Relaxed structures from a DFT study of SiHCl2 adsorbed on Si-terminated tetragonal MoSi2(112) precovered with 9.7 N per nm²

They can include metastable forms and reference structures, such as a clean host or a free molecule. Learned potentials proposed many of the starting structures, and made any amorphous part.

A slab (Cl2HMo24N12Si61), relaxed in rev-vdW-DF2 with the first 48 atoms held:
100
Lattice="12.8556 0 0 -3.222 9.6417 0 0 0 25" pbc="T T F"
Si 3.178 3.18 6
Si 9.606 3.18 6
Si -0.039 6.394 6
Si 6.389 6.394 6
Si 3.172 9.608 6
Si 9.6 9.608 6
Si 5.609 2.397 6.673
Si 12.036 2.397 6.673
Si 2.392 5.611 6.673
Si 8.82 5.611 6.673
Si -0.825 8.825 6.673
Si 5.603 8.825 6.673
Mo 1.581 1.583 7.321
Mo 8.009 1.583 7.321
Mo 4.793 4.797 7.321
Mo 11.22 4.797 7.321
Mo 1.576 8.011 7.321
Mo 8.004 8.011 7.321
Si 3.982 0.769 7.968
Si 10.41 0.769 7.968
Si 0.765 3.983 7.968
Si 7.193 3.983 7.968
Si 3.977 7.197 7.968
Si 10.404 7.197 7.968
Si 3.196 3.199 8.641
Si 9.624 3.199 8.641
Si -0.02 6.413 8.641
Si 6.407 6.413 8.641
Si 3.191 9.627 8.641
Si 9.619 9.627 8.641
Mo 5.597 2.385 9.289
Mo 12.024 2.385 9.289
Mo 2.38 5.599 9.289
Mo 8.808 5.599 9.289
Mo -0.836 8.813 9.289
Mo 5.591 8.813 9.289
Si 1.57 1.571 9.937
Si 7.997 1.571 9.937
Si 4.781 4.785 9.937
Si 11.209 4.785 9.937
Si 1.564 7.999 9.937
Si 7.992 7.999 9.937
Si 4 0.787 10.609
Si 10.428 0.787 10.609
Si 0.784 4.001 10.609
Si 7.212 4.001 10.609
Si 3.995 7.215 10.609
Si 10.423 7.215 10.609
Mo 9.607 3.189 11.249
Mo -0.012 6.41 11.224
Mo 6.418 6.397 11.179
Mo 3.205 3.194 11.258
Mo 9.598 9.622 11.306
Mo 3.149 9.64 11.361
Si 11.98 2.431 11.943
Si 5.62 2.5 11.863
Si 8.821 5.619 11.918
Si -0.803 8.746 11.925
Si 5.617 8.769 11.932
Si 2.385 5.624 12.013
Si 1.531 1.599 12.456
Si 8.002 1.605 12.5
Si -1.565 4.896 12.472
Si 4.895 4.908 12.476
Si 8.06 8.022 12.569
Si 1.578 7.929 12.913
Mo 10.377 0.765 13.148
Mo 3.923 0.93 13.133
Mo 0.787 3.963 13.187
Mo 7.36 4.048 13.216
Mo 10.401 7.174 13.211
Mo 4.109 7.181 13.251
Si 6.328 0.345 13.937
Si 12.762 0.021 13.963
Si 9.345 2.807 14.025
Si 2.734 2.805 14.105
Si -0.578 8.95 14.416
N 8.673 5.768 14.514
N 0.656 7.715 14.494
N 5.392 1.591 14.649
Si 11.922 2.768 14.6
Si 5.748 8.796 14.576
Si 2.959 5.41 14.72
Si 0.119 6.098 14.704
Si 5.372 3.286 14.811
N 5.923 7.091 14.755
N -2.216 8.708 14.83
N 4.02 8.853 14.784
N 11.852 1.097 14.892
N -1.516 6.155 14.991
N 3.772 3.858 15.074
Si 7.06 5.925 15.12
N 10.41 3.525 15.21
N 1.349 5.093 15.22
N 6.633 4.281 15.291
Si 10.039 5.203 15.465
Cl 7.495 6.612 17.441
Si 9.423 5.629 17.709
H 9.096 4.554 18.686
Cl -2.237 7.004 18.655

A slab (Cl2HMo24N12Si61), relaxed in rev-vdW-DF2 with the first 48 atoms held:
100
Lattice="12.8556 0 0 -3.222 9.6417 0 0 0 25" pbc="T T F"
Si 3.178 3.18 6
Si 9.606 3.18 6
Si -0.039 6.394 6
Si 6.389 6.394 6
Si 3.172 9.608 6
Si 9.6 9.608 6
Si 5.609 2.397 6.673
Si 12.036 2.397 6.673
Si 2.392 5.611 6.673
Si 8.82 5.611 6.673
Si -0.825 8.825 6.673
Si 5.603 8.825 6.673
Mo 1.581 1.583 7.321
Mo 8.009 1.583 7.321
Mo 4.793 4.797 7.321
Mo 11.22 4.797 7.321
Mo 1.576 8.011 7.321
Mo 8.004 8.011 7.321
Si 3.982 0.769 7.968
Si 10.41 0.769 7.968
Si 0.765 3.983 7.968
Si 7.193 3.983 7.968
Si 3.977 7.197 7.968
Si 10.404 7.197 7.968
Si 3.196 3.199 8.641
Si 9.624 3.199 8.641
Si -0.02 6.413 8.641
Si 6.407 6.413 8.641
Si 3.191 9.627 8.641
Si 9.619 9.627 8.641
Mo 5.597 2.385 9.289
Mo 12.024 2.385 9.289
Mo 2.38 5.599 9.289
Mo 8.808 5.599 9.289
Mo -0.836 8.813 9.289
Mo 5.591 8.813 9.289
Si 1.57 1.571 9.937
Si 7.997 1.571 9.937
Si 4.781 4.785 9.937
Si 11.209 4.785 9.937
Si 1.564 7.999 9.937
Si 7.992 7.999 9.937
Si 4 0.787 10.609
Si 10.428 0.787 10.609
Si 0.784 4.001 10.609
Si 7.212 4.001 10.609
Si 3.995 7.215 10.609
Si 10.423 7.215 10.609
Mo 3.204 3.199 11.204
Mo 6.413 6.39 11.177
Mo 9.618 3.202 11.264
Mo -0.025 6.426 11.257
Mo 9.611 9.619 11.309
Mo 3.162 9.618 11.367
Si 5.548 2.459 11.921
Si 8.801 5.605 11.891
Si -0.806 8.793 11.89
Si 5.608 8.78 11.925
Si 12.001 2.414 11.97
Si 2.393 5.581 12.013
Si 1.59 1.661 12.373
Si 4.88 4.885 12.447
Si 8.013 1.611 12.499
Si -1.547 4.883 12.494
Si 7.992 8.011 12.536
Si 1.598 7.933 12.792
Mo 10.391 0.784 13.148
Mo 3.973 0.798 13.161
Mo 0.802 3.941 13.217
Mo 7.335 4.021 13.192
Mo 4.122 7.164 13.241
Mo 10.308 7.223 13.277
Si 6.427 0.415 13.963
Si 9.406 2.873 13.99
Si 9.426 9.446 13.954
Si -0.871 8.902 14.344
Si 2.429 2.566 14.52
N 8.744 5.782 14.525
N 0.684 8.018 14.472
Si 11.953 2.674 14.567
Si 2.928 5.315 14.604
Si 5.767 8.803 14.561
N 5.418 1.557 14.724
Si 0.169 6.358 14.689
N 5.982 7.104 14.714
Si 5.302 3.244 14.802
N 4.04 8.834 14.775
N 2.522 0.888 14.867
N 11.921 0.993 14.919
N 3.66 3.72 15.088
Si 7.093 5.913 15.069
N -1.47 6.397 15.086
N 10.512 3.595 15.167
N 6.562 4.295 15.211
N 1.308 5.244 15.165
Si 10.151 5.273 15.472
Cl 7.509 6.508 17.453
Si 9.48 5.633 17.717
H 9.215 4.533 18.684
Cl -2.257 7.064 18.68
